Relaxed structures: R-3m Pt3Te4(0001) on Fm-3m Cu(111)

3 cells of Pt3Te4(0001) on 7 of Cu(111), with [10-10] along [2-31]; the film is strained by −3.5% and −3.5% in the plane and +5.7% along its normal. The learned potential PET-MAD placed the film on the substrate, for up to three pairs of terminations. DFT then relaxed up to 6 Å on each side of the interface, with the rest of the substrate held and the rest of the film rigid, and the same atoms of each slab alone.

The interface (42 Cu, 9 Pt and 12 Te atoms), relaxed in r2SCAN+rVV10:
63
Lattice="-1.262 6.5574 0 -5.0479 -4.3716 0 0 0 35.84" pbc="T T F"
Cu -5.047 -1.462 6.656
Cu -2.523 -1.462 6.656
Cu -3.785 0.724 6.656
Cu -1.261 0.724 6.656
Cu -5.047 2.91 6.656
Cu -2.523 2.91 6.656
Cu -1.261 5.095 6.656
Cu -5.048 -2.92 8.684
Cu -3.786 -0.734 8.684
Cu -1.262 -0.734 8.684
Cu -5.048 1.452 8.684
Cu -2.524 1.452 8.684
Cu -3.786 3.638 8.684
Cu -1.262 3.638 8.684
Cu -3.781 -2.184 10.716
Cu -5.043 0.002 10.716
Cu -2.519 0.002 10.716
Cu -6.305 2.188 10.716
Cu -3.781 2.188 10.716
Cu -1.257 2.188 10.716
Cu -2.519 4.374 10.716
Cu -5.05 -1.454 12.77
Cu -2.523 -1.456 12.777
Cu -3.785 0.727 12.76
Cu -1.257 0.73 12.77
Cu -5.045 2.917 12.76
Cu -2.525 2.912 12.771
Cu -1.265 5.102 12.759
Cu -5.03 -2.918 14.818
Cu -3.786 -0.73 14.823
Cu -1.253 -0.733 14.823
Cu -2.523 1.438 14.819
Cu -5.043 1.451 14.786
Cu -3.781 3.632 14.822
Cu -1.266 3.648 14.819
Cu -5.039 0.003 16.845
Cu -6.298 2.18 16.84
Cu -3.784 2.18 16.844
Cu -1.253 2.183 16.815
Cu -3.775 -2.179 16.876
Cu -2.506 -0.011 16.879
Cu -2.527 4.363 16.88
Te -2.526 -1.454 19.228
Te -5.05 1.462 19.181
Te -1.265 2.194 19.317
Pt -4.2 -2.921 20.601
Pt -2.966 0.731 20.6
Pt -1.681 4.394 20.603
Pt -4.636 -0.735 22.12
Pt -0.855 0.019 22.118
Pt -3.356 2.922 22.119
Te -2.525 -1.452 23.424
Te -5.051 1.463 23.398
Te -1.265 2.193 23.45
Te -4.197 -2.912 26.239
Te -2.936 0.731 26.239
Te -1.673 4.374 26.239
Pt -4.618 -0.726 27.704
Pt -0.832 0.003 27.704
Pt -3.356 2.917 27.704
Te -2.515 -1.453 29.2
Te -5.039 1.461 29.2
Te -1.253 2.19 29.2

The strained slab of R-3m Pt3Te4(0001) alone (9 Pt and 12 Te atoms), relaxed in r2SCAN+rVV10:
21
Lattice="-1.262 6.5574 0 -5.0479 -4.3716 0 0 0 23.04" pbc="T T F"
Te -2.529 -1.449 6.573
Te -5.053 1.466 6.573
Te -1.268 2.194 6.573
Pt -4.211 -2.906 7.889
Pt -2.949 0.736 7.889
Pt -1.687 4.379 7.889
Pt -4.638 -0.718 9.422
Pt -0.852 0.01 9.422
Pt -3.376 2.925 9.421
Te -2.533 -1.448 10.737
Te -5.057 1.467 10.737
Te -1.271 2.195 10.737
Te -4.214 -2.908 13.539
Te -2.952 0.735 13.539
Te -1.69 4.378 13.539
Pt -4.634 -0.722 15.004
Pt -0.849 0.007 15.004
Pt -3.372 2.921 15.004
Te -2.531 -1.449 16.5
Te -5.055 1.465 16.5
Te -1.269 2.194 16.5

The interface (42 Cu, 9 Pt and 12 Te atoms), relaxed in r2SCAN+rVV10:
63
Lattice="-1.262 6.5574 0 -5.0479 -4.3716 0 0 0 35.84" pbc="T T F"
Cu -5.047 -1.462 6.715
Cu -2.523 -1.462 6.715
Cu -3.785 0.724 6.715
Cu -1.261 0.724 6.715
Cu -5.047 2.91 6.715
Cu -2.523 2.91 6.715
Cu -1.261 5.095 6.715
Cu -5.048 -2.92 8.742
Cu -3.786 -0.734 8.742
Cu -1.262 -0.734 8.742
Cu -5.048 1.452 8.742
Cu -2.524 1.452 8.742
Cu -3.786 3.638 8.742
Cu -1.262 3.638 8.742
Cu -3.781 -2.184 10.775
Cu -5.043 0.002 10.775
Cu -2.519 0.002 10.775
Cu -6.305 2.188 10.775
Cu -3.781 2.188 10.775
Cu -1.257 2.188 10.775
Cu -2.519 4.374 10.775
Cu -5.047 -1.452 12.823
Cu -2.523 -1.457 12.828
Cu -3.786 0.73 12.843
Cu -1.265 0.729 12.824
Cu -5.043 2.913 12.824
Cu -2.523 2.918 12.827
Cu -1.264 5.104 12.827
Cu -5.04 -2.92 14.844
Cu -3.775 -0.741 14.885
Cu -1.258 -0.729 14.879
Cu -5.047 1.453 14.887
Cu -2.512 1.458 14.885
Cu -3.78 3.631 14.88
Cu -1.247 3.638 14.877
Cu -3.775 -2.205 16.912
Cu -5.034 -0.009 16.924
Cu -2.508 0.001 16.925
Cu -0.003 0.006 16.912
Cu -3.779 2.183 16.926
Cu -1.234 2.191 16.912
Cu -2.512 4.369 16.895
Te -5.018 -2.927 19.27
Te -3.755 0.714 19.261
Te -2.492 4.357 19.399
Pt -3.339 -1.468 20.826
Pt -5.852 1.446 20.825
Pt -2.073 2.165 20.826
Te -5.434 -0.741 22.281
Te -1.652 -0.014 22.281
Te -4.174 2.897 22.28
Te -5.037 -2.919 25.014
Te -3.775 0.724 25.014
Te -2.513 4.367 25.014
Pt -3.354 -1.464 26.344
Pt -5.878 1.451 26.344
Pt -2.092 2.179 26.344
Pt -5.458 -0.736 27.869
Pt -1.672 -0.008 27.869
Pt -4.196 2.907 27.869
Te -5.038 -2.922 29.194
Te -3.776 0.721 29.194
Te -2.514 4.364 29.194

The strained slab of R-3m Pt3Te4(0001) alone (9 Pt and 12 Te atoms), relaxed in r2SCAN+rVV10:
21
Lattice="-1.262 6.5574 0 -5.0479 -4.3716 0 0 0 23.04" pbc="T T F"
Te -5.003 -2.935 6.606
Te -3.741 0.708 6.606
Te -2.479 4.351 6.606
Pt -3.321 -1.478 8.076
Pt -5.845 1.437 8.076
Pt -2.059 2.165 8.076
Te -5.425 -0.749 9.522
Te -1.639 -0.02 9.522
Te -4.163 2.894 9.522
Te -5.005 -2.923 12.317
Te -3.743 0.72 12.317
Te -2.481 4.363 12.317
Pt -3.323 -1.467 13.648
Pt -5.847 1.447 13.648
Pt -2.061 2.176 13.648
Pt -5.426 -0.74 15.172
Pt -1.64 -0.011 15.172
Pt -4.164 2.903 15.172
Te -5.006 -2.926 16.497
Te -3.744 0.717 16.497
Te -2.482 4.36 16.497
